Relaxed point defects in TiFeB6 (Pmn21)

Each is one defect in a periodic cell, named by the atoms that it adds and removes. Nearby atoms may have rearranged, and its site needn't be the most stable one. Unless it was free, the lattice is the bulk crystal's, which may come from another functional.

Cu in place of one Ti atom (B144CuFe24Ti23), relaxed in r2SCAN:
192
Lattice="-6.0444 0 5.2585 0 0 10.517 0 23.1889 21.034" pbc="T T T"
B -3.022 0.028 3.598
B -1.516 2.298 4.285
Fe -3.025 1.107 5.262
B -1.517 2.576 5.945
B -1.52 4.46 6.21
B -3.024 2.227 6.916
B -6.044 0.362 7.198
B -3.022 0.362 7.198
B -3.016 4.818 7.184
Fe -4.539 3.346 7.865
Fe -1.505 3.345 7.863
B -6.043 1.88 8.581
B -3.021 1.88 8.58
B -3.014 6.595 8.666
B -3.026 4.646 8.816
B -6.044 0.029 8.857
B -3.021 0.029 8.857
B -4.527 2.298 9.544
B -1.509 2.311 9.546
B -1.518 6.883 9.58
B -4.517 4.118 9.806
B -1.513 4.137 9.803
Ti -3.056 8.386 10.435
Fe -6.044 1.107 10.521
Fe -3.018 1.107 10.52
Fe -6.043 5.452 10.549
Fe -3.018 5.506 10.563
B -4.525 2.576 11.204
B -1.508 2.593 11.206
B -4.569 6.906 11.281
B -1.52 6.927 11.305
B -1.509 9.999 11.327
B -4.521 4.46 11.468
B -1.504 4.478 11.475
B -6.043 2.223 12.175
B -3.019 2.227 12.174
B -6.043 6.738 12.204
B -3.023 6.814 12.187
B -3.022 9.98 12.203
B -6.043 4.768 12.415
B -3.026 4.819 12.443
B -6.044 0.36 12.456
B -3.02 0.362 12.457
Fe -4.538 3.345 13.121
Fe -1.503 3.346 13.124
Ti -4.528 8.306 13.093
Ti -1.517 8.307 13.082
Ti -1.505 11.578 13.081
B -6.044 1.882 13.843
B -3.022 1.879 13.838
B -3.028 6.595 13.925
B -6.043 6.622 13.966
B -3.019 9.974 13.952
B -6.044 0.031 14.115
B -6.043 4.636 14.069
B -3.016 4.646 14.075
B -4.533 2.311 14.804
B -1.479 6.848 14.842
B -4.523 6.883 14.838
B -4.533 10.002 14.832
B -1.519 10.036 14.828
B -1.51 13.219 14.834
B -4.529 4.136 15.061
B -1.525 4.118 15.065
Ti -6.043 8.395 15.704
Ti -2.984 8.387 15.694
Cu -0.001 8.626 15.698
Ti -3.022 11.616 15.708
Fe -6.044 1.106 15.779
Fe -6.043 5.515 15.798
Fe -3.024 5.506 15.821
B -4.535 2.592 16.465
B -1.472 6.906 16.539
B -4.521 6.927 16.563
B -4.532 9.999 16.585
B -1.521 10.036 16.59
B -4.531 13.225 16.582
B -1.51 13.226 16.584
B -1.51 16.594 16.57
B -4.538 4.477 16.733
B -6.044 2.223 17.431
B -6.043 6.799 17.439
B -3.018 6.814 17.445
B -6.042 9.976 17.466
B -3.019 9.98 17.462
B -6.043 13.193 17.462
B -3.02 13.194 17.463
B -3.022 16.323 17.47
B -6.043 4.86 17.718
Ti -4.524 8.307 18.341
Ti -4.536 11.578 18.339
Ti -1.506 11.58 18.334
Ti -4.532 14.796 18.332
Ti -1.51 14.797 18.333
Ti -1.513 8.305 18.351
Fe -1.51 17.678 18.441
B -6.043 6.495 19.166
B -6.042 10.003 19.203
B -3.022 9.974 19.21
B -6.043 13.197 19.213
B -3.02 13.199 19.215
B -3.021 16.283 19.197
B -6.043 4.58 19.351
B -4.562 6.848 20.101
B -4.521 10.035 20.086
B -1.508 10.002 20.09
B -4.531 13.219 20.092
B -1.51 13.217 20.093
B -4.532 16.397 20.086
B -1.51 16.394 20.086
B -1.511 18.379 20.325
Ti -6.042 11.628 20.968
Ti -3.018 11.616 20.967
Ti -6.043 14.879 20.975
Ti -3.021 14.878 20.976
Fe -3.022 19.832 21.008
B -1.51 21.301 21.726
B -4.52 10.036 21.848
B -4.531 13.227 21.842
B -1.51 13.225 21.84
B -4.532 16.594 21.829
B -1.509 16.594 21.827
B -4.532 18.555 21.964
B -1.51 18.554 21.963
B -6.042 10.006 22.727
B -6.043 13.194 22.724
B -3.021 13.195 22.722
B -6.043 16.323 22.729
B -3.02 16.323 22.729
B -3.021 20.877 22.688
B -6.043 19.051 22.949
B -3.021 19.052 22.949
Ti -4.534 11.58 23.593
Ti -4.531 14.797 23.592
Ti -1.509 14.796 23.591
Fe -4.532 17.678 23.7
Fe -1.51 17.679 23.701
Fe -1.511 22.073 23.666
B -3.021 20.597 24.35
B -6.044 20.597 24.35
B -6.043 9.969 24.464
B -6.043 13.197 24.474
B -3.02 13.199 24.473
B -6.043 16.283 24.455
B -3.021 16.283 24.455
B -6.043 18.714 24.615
B -3.021 18.715 24.614
B -4.532 16.394 25.344
B -1.51 16.397 25.345
B -4.533 20.956 25.319
B -1.51 20.955 25.319
B -4.532 13.217 25.351
B -4.532 18.379 25.583
B -1.51 18.378 25.583
B -4.533 22.819 25.603
B -1.51 22.818 25.603
Ti -6.043 11.623 26.226
Ti -6.043 14.88 26.235
Ti -3.021 14.878 26.234
Fe -6.044 19.833 26.267
Fe -3.021 19.832 26.266
B -4.533 21.301 26.985
B -1.511 21.301 26.984
B -4.532 16.594 27.086
B -4.532 18.554 27.222
B -1.51 18.555 27.223
B -4.534 23.153 27.262
B -1.511 23.152 27.261
B -6.044 20.876 27.947
B -3.021 20.876 27.947
B -6.043 16.323 27.988
B -6.043 19.051 28.206
B -3.022 19.052 28.207
Fe -4.532 22.073 28.925
Fe -1.51 22.073 28.924
Fe -4.532 17.679 28.959
B -6.044 20.597 29.609
B -3.021 20.597 29.608
B -6.043 16.284 29.714
B -6.043 18.715 29.872
B -3.021 18.715 29.873
B -4.532 20.955 30.578
B -1.51 20.956 30.578
B -4.532 18.378 30.841
B -4.532 22.818 30.862
B -1.509 22.819 30.862
Fe -6.043 19.832 31.526
B -4.532 21.301 32.243
B -4.531 23.153 32.52
B -1.509 23.152 32.521
B -6.044 20.877 33.206
Fe -4.533 22.073 34.183

Cu in place of one Fe atom (B144CuFe23Ti24), relaxed in r2SCAN:
192
Lattice="-6.0444 0 5.2585 0 0 10.517 0 23.1889 21.034" pbc="T T T"
B -3.02 0.018 3.596
B -1.51 2.299 4.287
Fe -3.013 1.098 5.257
B -1.509 2.599 5.947
B -1.507 4.486 6.234
B -3.021 2.227 6.908
B -6.043 0.352 7.195
B -3.022 0.362 7.196
B -3.016 4.822 7.202
Fe -4.54 3.334 7.868
Fe -1.495 3.339 7.876
B -6.043 1.879 8.582
B -3.028 1.865 8.568
B -3.026 6.606 8.67
B -3.023 4.619 8.834
B -6.043 0.024 8.858
B -3.022 0.018 8.854
B -4.531 2.299 9.546
B -1.524 2.252 9.533
B -1.535 6.893 9.561
B -4.529 4.123 9.83
B -1.549 4.056 9.812
Ti -3.032 8.43 10.44
Fe -6.043 1.103 10.519
Fe -3.028 1.098 10.515
Fe -6.043 5.503 10.57
Fe -2.988 5.514 10.567
B -4.532 2.599 11.205
B -1.509 2.588 11.182
B -4.528 6.928 11.295
B -1.536 6.958 11.301
B -1.51 10.01 11.323
B -1.55 4.43 11.494
B -4.534 4.486 11.493
B -6.043 2.23 12.165
B -3.02 2.227 12.166
B -6.043 6.841 12.171
B -3.024 6.833 12.186
B -3.02 9.997 12.201
B -6.043 0.36 12.457
B -3.019 0.362 12.454
B -3.025 4.822 12.461
B -6.043 4.895 12.497
Fe -4.546 3.339 13.134
Fe -1.502 3.334 13.127
Ti -4.528 8.333 13.083
Ti -1.511 8.335 13.09
Ti -1.509 11.588 13.076
B -6.043 1.846 13.827
B -3.014 1.865 13.826
B -6.043 6.567 13.89
B -3.016 6.606 13.929
B -3.022 9.99 13.95
B -6.043 0.011 14.112
B -6.043 4.54 14.122
B -3.018 4.619 14.092
B -4.518 2.252 14.791
B -4.507 6.893 14.819
B -1.51 6.877 14.834
B -4.532 10.014 14.831
B -1.509 10.018 14.832
B -1.51 13.223 14.832
B -4.492 4.057 15.07
B -1.513 4.124 15.088
Ti -6.043 8.404 15.702
Ti -3.01 8.429 15.698
Ti -3.021 11.628 15.706
Fe -6.043 1.096 15.773
Cu -6.043 5.536 15.831
Fe -3.054 5.514 15.826
B -4.533 2.588 16.441
B -1.514 6.927 16.553
B -4.506 6.958 16.559
B -4.532 10.01 16.582
B -1.509 10.014 16.582
B -4.532 13.227 16.581
B -1.51 13.229 16.581
B -1.51 16.593 16.568
B -4.491 4.43 16.752
B -6.043 2.206 17.429
B -3.018 6.833 17.444
B -6.043 6.818 17.468
B -6.043 9.992 17.461
B -3.022 9.997 17.46
B -6.043 13.2 17.462
B -3.021 13.199 17.462
B -3.021 16.324 17.469
B -6.043 4.78 17.739
Ti -4.531 8.335 18.348
Ti -1.513 8.333 18.342
Ti -4.533 11.588 18.335
Ti -1.51 11.588 18.336
Ti -4.532 14.798 18.332
Ti -1.51 14.798 18.332
Fe -1.508 17.678 18.438
B -6.043 6.625 19.202
B -6.043 9.988 19.209
B -3.02 9.99 19.209
B -6.043 13.202 19.212
B -3.021 13.203 19.213
B -3.021 16.285 19.195
B -6.043 4.624 19.364
B -4.531 6.877 20.093
B -4.533 10.018 20.091
B -1.51 10.014 20.089
B -4.532 13.223 20.091
B -1.51 13.221 20.091
B -4.532 16.397 20.085
B -1.51 16.397 20.085
B -1.51 18.378 20.321
Ti -6.043 8.418 20.963
Ti -6.043 11.629 20.965
Ti -3.021 11.628 20.965
Ti -6.043 14.882 20.975
Ti -3.021 14.88 20.974
Fe -3.022 19.829 21.005
B -1.51 21.296 21.72
B -4.533 10.014 21.841
B -4.532 13.229 21.84
B -1.51 13.227 21.84
B -4.532 16.593 21.827
B -1.51 16.592 21.827
B -4.532 18.553 21.961
B -1.51 18.553 21.961
B -6.043 9.996 22.718
B -6.043 13.199 22.721
B -3.021 13.199 22.721
B -6.043 16.324 22.728
B -3.021 16.324 22.728
B -3.02 20.873 22.684
B -3.021 19.049 22.946
B -6.043 19.05 22.945
Ti -4.532 11.588 23.595
Ti -4.532 14.798 23.591
Ti -1.51 14.798 23.59
Fe -4.534 17.678 23.696
Fe -1.508 17.678 23.696
Fe -1.509 22.067 23.662
B -6.043 20.595 24.345
B -3.02 20.593 24.345
B -6.043 9.983 24.465
B -6.043 13.202 24.472
B -3.021 13.203 24.471
B -6.043 16.285 24.453
B -3.021 16.285 24.453
B -6.043 18.713 24.611
B -3.021 18.712 24.611
B -4.532 13.221 25.35
B -4.532 16.397 25.344
B -1.51 16.397 25.343
B -4.531 20.947 25.316
B -1.509 20.951 25.317
B -4.532 18.378 25.579
B -1.51 18.378 25.579
B -4.532 22.807 25.604
B -1.508 22.814 25.601
Ti -6.043 11.62 26.224
Ti -6.043 14.883 26.233
Ti -3.021 14.88 26.233
Fe -6.043 19.83 26.263
Fe -3.02 19.829 26.263
B -4.531 21.296 26.979
B -1.509 21.297 26.981
B -4.532 16.592 27.085
B -4.532 18.553 27.219
B -1.51 18.553 27.219
B -4.53 23.147 27.26
B -1.507 23.148 27.262
B -6.043 20.873 27.944
B -3.022 20.873 27.943
B -6.043 16.324 27.986
B -6.043 19.05 28.204
B -3.021 19.049 28.204
Fe -4.533 22.067 28.921
Fe -1.512 22.066 28.923
Fe -4.533 17.678 28.954
B -6.043 20.595 29.605
B -3.021 20.593 29.604
B -6.043 16.283 29.712
B -6.043 18.714 29.87
B -3.021 18.712 29.869
B -1.51 20.947 30.574
B -4.533 20.951 30.575
B -4.532 18.378 30.838
B -4.533 22.814 30.86
B -1.51 22.807 30.862
Fe -6.043 19.829 31.522
B -4.532 21.297 32.24
B -4.534 23.148 32.521
B -1.512 23.147 32.518
B -6.043 20.873 33.201
Fe -4.53 22.066 34.182

Cu in place of one B atom (B143CuFe24Ti24), relaxed in r2SCAN:
192
Lattice="-6.0444 0 5.2585 0 0 10.517 0 23.1889 21.034" pbc="T T T"
B 0 0.347 1.949
B 0 1.843 3.323
B -3.028 0.013 3.607
B 0 0.015 3.607
B -1.525 2.258 4.318
Fe -3.029 1.077 5.274
Fe 0 1.093 5.274
Fe 0 5.495 5.284
B -1.527 2.575 5.964
B -1.526 4.471 6.236
B -3.022 2.198 6.926
B 0 2.216 6.927
B 0 6.796 6.924
B -3.016 0.338 7.208
B 0 0.351 7.207
B -3.049 4.825 7.193
B 0 4.806 7.158
Fe -4.495 3.261 7.904
Fe -1.515 3.336 7.871
B -3.006 1.854 8.596
B 0 1.882 8.595
B 0 6.629 8.649
B -3.03 6.597 8.658
B -3.027 4.619 8.826
B 0 4.636 8.792
B -3.016 0.013 8.866
B 0 0.026 8.866
B -4.519 2.258 9.576
B -1.514 2.307 9.561
B -1.512 6.881 9.557
B -4.48 4.082 9.838
B -1.501 4.15 9.793
Fe 0 5.594 10.419
Ti -3.022 8.419 10.423
Ti 0 8.421 10.427
Fe -3.015 1.077 10.533
Fe 0 1.103 10.531
Fe -3.037 5.51 10.56
B -4.517 2.575 11.223
B -1.507 2.588 11.225
B -4.533 6.916 11.289
B -1.506 6.924 11.286
B -1.512 10.018 11.308
B -4.519 4.471 11.494
B -1.532 4.462 11.45
B -3.023 2.198 12.185
B 0 2.241 12.182
B -3.018 6.831 12.171
B 0 6.94 12.176
B -3.025 10.001 12.186
B 0 10.007 12.185
B 0 13.202 12.193
B -3.028 0.338 12.466
B -2.996 4.825 12.452
Cu 0 5.047 12.636
Fe -4.53 3.336 13.129
Ti -4.535 8.334 13.066
Ti -1.534 8.375 13.065
Ti -1.513 11.593 13.064
Fe -1.55 3.261 13.163
B -3.038 1.854 13.854
B -3.014 6.597 13.916
B -3.026 9.991 13.936
B 0 10.002 13.935
B 0 13.205 13.943
B 0 6.769 13.951
B -3.017 4.619 14.084
B 0 4.264 14.307
B -4.53 2.307 14.819
B -4.532 6.881 14.816
B -1.504 6.887 14.822
B -4.534 10.02 14.815
B -1.511 10.018 14.816
B -1.511 13.225 14.821
B -1.564 4.082 15.097
B -4.543 4.15 15.052
Ti -3.023 8.419 15.682
Ti 0 8.407 15.674
Ti -3.021 11.628 15.693
Ti 0 11.628 15.693
Ti 0 14.882 15.708
Fe -3.008 5.51 15.819
B -4.538 2.588 16.483
B -4.539 6.924 16.545
B -1.512 6.916 16.547
B -4.532 10.018 16.566
B -1.51 10.015 16.567
B -4.533 13.231 16.57
B -1.511 13.231 16.57
B -1.511 16.598 16.562
B -4.512 4.462 16.709
B -3.026 6.831 17.43
B -3.019 10.001 17.445
B 0 9.997 17.446
B -3.021 13.202 17.451
B 0 13.201 17.451
B -3.022 16.325 17.463
B 0 16.325 17.463
B 0 19.044 17.694
Ti -1.509 8.334 18.325
Ti -4.511 8.375 18.323
Ti -4.531 11.593 18.322
Ti -1.51 11.592 18.321
Ti -4.533 14.799 18.323
Ti -1.511 14.8 18.322
Fe -1.512 17.674 18.441
B 0 20.586 19.097
B -3.019 9.991 19.194
B 0 9.993 19.191
B -3.021 13.205 19.202
B 0 13.205 19.201
B -3.022 16.283 19.189
B 0 16.282 19.189
B 0 18.707 19.359
B -4.54 6.887 20.08
B -4.534 10.018 20.075
B -1.51 10.02 20.074
B -4.534 13.225 20.08
B -1.511 13.224 20.08
B -4.533 16.393 20.079
B -1.511 16.392 20.079
B -1.511 18.369 20.327
Ti -3.023 11.628 20.951
Ti 0 11.632 20.953
Ti -3.022 14.882 20.967
Ti 0 14.883 20.967
Fe -3.022 19.824 21.012
Fe 0 19.822 21.013
B -1.509 21.291 21.732
B -4.535 10.015 21.826
B -4.534 13.231 21.829
B -1.511 13.231 21.829
B -4.533 16.598 21.82
B -1.511 16.599 21.82
B -4.533 18.55 21.966
B -1.511 18.551 21.966
B -3.023 13.202 22.71
B -3.022 16.325 22.722
B 0 16.326 22.722
B -3.023 20.868 22.694
B 0 20.867 22.694
B -3.022 19.046 22.952
B 0 19.045 22.952
Ti -4.534 11.592 23.58
Ti -4.533 14.8 23.581
Ti -1.511 14.799 23.582
Fe -4.532 17.674 23.699
Fe -1.511 17.676 23.7
Fe -1.512 22.059 23.674
B -3.022 16.283 24.447
B 0 16.283 24.447
B -3.023 20.589 24.355
B 0 20.588 24.355
B -3.023 13.205 24.46
B -3.022 18.709 24.617
B 0 18.708 24.617
B -4.534 13.224 25.339
B -4.533 16.392 25.338
B -1.511 16.393 25.338
B -4.536 20.947 25.327
B -1.511 20.945 25.325
B -4.533 18.369 25.586
B -1.511 18.37 25.585
B -4.537 22.806 25.613
B -1.512 22.806 25.612
Ti -3.022 14.882 26.225
Fe -3.022 19.824 26.271
Fe 0 19.822 26.271
B -4.535 21.291 26.991
B -1.51 21.288 26.99
B -4.533 16.599 27.078
B -4.533 18.551 27.224
B -1.511 18.55 27.224
B -4.537 23.142 27.273
B -1.512 23.135 27.269
B -3.022 20.868 27.952
B 0 20.866 27.952
B -3.022 19.046 28.211
Fe -4.532 22.059 28.932
Fe -1.506 22.058 28.932
Fe -4.534 17.676 28.958
B -3.021 20.589 29.613
B -3.022 18.709 29.876
B -4.533 20.945 30.584
B -1.509 20.947 30.585
B -4.533 18.37 30.844
B -4.533 22.806 30.87
B -1.508 22.806 30.872
B -4.534 21.288 32.249
B -4.533 23.135 32.528
B -1.507 23.142 32.532
Fe -4.538 22.058 34.19
